Relaxed surfaces of Al2S2Se (Cc)

Miller indices refer to the conventional cell with roughly a = 11.3 Å, b = 6.5 Å, c = 7.2 Å, beta = 121.7°. A slab's termination, or an adsorbate's site, needn't be the most stable one. Unless it was free, the lattice is the bulk crystal's, which may come from another functional.

A (110) slab (12 Al, 12 S and 6 Se atoms), relaxed in r2SCAN with the first 12 atoms held:
30
Lattice="6.6181 0 0 3.1823 6.3063 0 0 0 29.6129" pbc="T T F"
S 6.896 4.577 11.667
Se 1.261 0.938 12.453
Se 3.484 3.772 13.494
Al 7.956 4.582 13.733
S 4.651 0.465 14.445
Al 6.821 1.199 14.486
S 6.726 3.374 15.242
Al 4.572 4.156 15.488
S 1.391 0.059 16.124
Al 3.576 0.703 16.47
S 3.61 2.895 17.16
Se 7.776 5.562 17.946
Se 3.885 4.072 6.922
Se 7.012 5.433 8.008
Al 4.728 5.697 8.454
S 1.383 1.82 8.924
Al 3.359 3.009 8.915
Al 8.005 5.851 10.022
S 3.459 4.923 10.249
S 4.724 1.784 10.501
Al 6.897 2.37 10.85
Se 6.808 1.881 19.179
Al 4.64 2.895 19.169
Al 6.708 5.933 19.953
S 4.732 4.924 20.221
S 3.468 1.791 20.749
Al 6.605 0.105 20.975
Al 1.371 2.691 21.136
S 8.058 4.979 21.554
S 7.159 1.369 22.682

A (010) slab (16 Al, 16 S and 8 Se atoms), relaxed in r2SCAN:
40
Lattice="7.0637 0 0 1.1006 9.7739 0 0 0 26.2926" pbc="T T F"
S 0.916 6.69 6.16
S 0.408 0.387 7.13
Se 5.316 3.768 7.111
Al 7.069 5.194 7.393
Al 7.387 8.388 7.42
Se 5.478 8.149 8.714
Al 0.819 0.506 9.281
S 2.774 1.719 9.37
Al 5.795 3.553 9.4
S 0.666 4.789 9.523
Al 4.33 0.211 10.186
Se 2.117 8.183 10.327
S 6.171 1.568 10.436
Al 2.372 3.622 10.55
S 4.259 4.888 10.469
S 4.889 9.589 12.432
Al 2.87 8.493 12.5
Se 1.593 3.114 12.645
Al 4.786 5.182 12.687
S 6.686 6.498 12.688
Se 5.124 3.114 13.647
Al 1.254 5.182 13.605
S 3.154 6.498 13.605
Al 6.401 8.493 13.793
S 1.357 9.589 13.86
Al 5.903 3.622 15.743
S 0.727 4.888 15.823
S 2.639 1.568 15.856
Se 5.649 8.183 15.965
Al 0.799 0.211 16.107
S 4.198 4.789 16.77
S 6.306 1.719 16.923
Al 2.263 3.553 16.893
Al 4.351 0.506 17.011
Se 1.946 8.149 17.579
Al 3.537 5.194 18.9
Al 3.855 8.388 18.873
S 3.94 0.387 19.162
Se 1.785 3.768 19.181
S 4.448 6.69 20.132

A (201) slab (16 Al, 16 S and 8 Se atoms), relaxed in r2SCAN with the first 16 atoms held:
40
Lattice="6.6413 0 0 -3.3207 11.171 0 0 0 26.9067" pbc="T T F"
S 2.695 8.116 11.207
Se 3.95 1.492 11.595
Al 0.455 8.384 11.761
S -0.482 6.344 12.221
Al -0.593 2.04 12.374
S 0.626 0.121 12.752
Se 2.691 4.668 13.14
Al 2.866 0.389 13.306
S 0.482 9.52 13.766
Al 0.593 5.216 13.919
S -0.626 3.297 14.297
Se 3.95 7.844 14.685
Al 3.776 3.565 14.851
S 2.839 1.525 15.311
Al -0.593 8.392 15.464
S 0.626 6.473 15.843
Se -0.746 3.083 7.007
S 2.478 1.615 7.892
Al 3.948 3.112 8.158
Se 0.759 6.145 8.418
Al 0.42 1.876 8.677
S 2.767 11.115 9.119
S 4.049 4.875 9.684
Al 2.571 6.522 9.707
Se -0.648 9.369 9.995
Al -0.374 5.163 10.226
S 0.5 3.146 10.698
Al -2.723 10.149 10.688
Se 6.155 0.112 16.429
Al 2.841 6.875 16.477
S 3.809 4.707 16.837
Al 3.857 0.28 16.968
S -0.573 9.558 17.41
Al 2.636 3.226 17.999
Al -2.842 9.768 18.139
Se 0.448 3.636 18.412
Al -0.374 1.434 18.523
S 2.913 7.79 18.464
S 3.881 1.573 18.852
S -2.835 11.133 19.875

A (100) slab (12 Al, 12 S and 6 Se atoms), relaxed in r2SCAN with the first 12 atoms held:
30
Lattice="6.6413 0 0 0 7.0637 0 0 0 28.5808" pbc="T T F"
S 2.839 2.511 11.847
S 3.802 6.042 11.847
Se 6.012 1.405 13.407
Se 0.629 4.937 13.407
Al 3.914 2.239 13.867
Al 2.727 5.77 13.867
S 2.695 0.679 15.047
S 3.947 4.211 15.047
Al 0.455 1.162 15.428
Al 6.186 4.694 15.428
S 0.482 3.061 16.734
S 6.16 6.593 16.734
S 6.419 0.006 7.283
Se 3.54 1.766 8.708
Se 2.798 5.38 8.675
Al 5.939 1.432 8.903
Al 0.452 5.699 8.893
S 6.101 3.723 9.663
Al 3.8 3.788 10.16
Al 2.662 0.335 10.417
S 0.357 0.208 10.588
Se 3.043 6.101 18.126
Al 0.683 6.248 18.592
Al 6.276 2.716 18.777
Se 3.868 2.644 19.158
Al 2.903 0.604 19.986
S 0.607 1.023 19.987
S 6.43 4.672 19.952
Al 4.106 4.968 19.999
S 3.578 6.356 21.629
